Relaxed point defects in IrCuNi6 (P-6m2)

Each is one defect in a periodic cell, named by the atoms that it adds and removes. Nearby atoms may have rearranged, and its site needn't be the most stable one. Unless it was free, the lattice is the bulk crystal's, which may come from another functional.

One interstitial H atom (Cu6HIr6Ni36, net moment 28.7 μB), relaxed in r2SCAN with the lattice free:
49
Lattice="0 0 8.2311 7.538 4.3521 0 -7.538 4.3521 0" pbc="T T T"
Cu -2.514 1.453 2.035
Ni 0.003 1.47 2.018
Ni -6.262 3.617 2.018
Ni -3.751 3.636 2.039
Ni -1.269 3.635 2.039
Ni 1.275 3.635 2.039
Ni 3.756 3.636 2.039
Cu -5.018 5.805 2.035
Ni -2.51 5.785 2.039
Cu 0.003 5.798 2.035
Ni 2.515 5.785 2.039
Ni -1.27 7.969 2.018
H -7.535 4.352 3.023
Ni -1.256 0.727 4.116
Ir -5.008 2.893 4.102
Ni -2.506 2.929 4.097
Ir 0.003 2.918 4.102
Ni 2.511 2.929 4.097
Ni -6.276 5.079 4.116
Ni -3.745 5.06 4.097
Ni -1.279 5.067 4.097
Ni 1.285 5.067 4.097
Ni 3.75 5.06 4.097
Ir -2.524 7.245 4.102
Ni 0.003 7.251 4.116
Ni 0.003 1.438 6.156
Cu -2.513 1.452 6.156
Ni -6.29 3.633 6.156
Ni -3.751 3.637 6.156
Ni -1.27 3.635 6.156
Ni 1.276 3.635 6.156
Ni 3.756 3.637 6.156
Cu -5.019 5.804 6.156
Ni -2.509 5.784 6.156
Cu 0.003 5.799 6.156
Ni 2.514 5.784 6.156
Ni -1.242 7.985 6.156
Ni -1.233 0.713 8.203
Ir -5.016 2.898 8.208
Ni -2.509 2.926 8.212
Ir 0.003 2.908 8.208
Ni 2.514 2.926 8.212
Ni -6.3 5.065 8.203
Ni -3.745 5.064 8.212
Ni -1.276 5.066 8.212
Ni 1.282 5.066 8.212
Ni 3.751 5.064 8.212
Ir -2.516 7.25 8.208
Ni 0.003 7.277 8.203
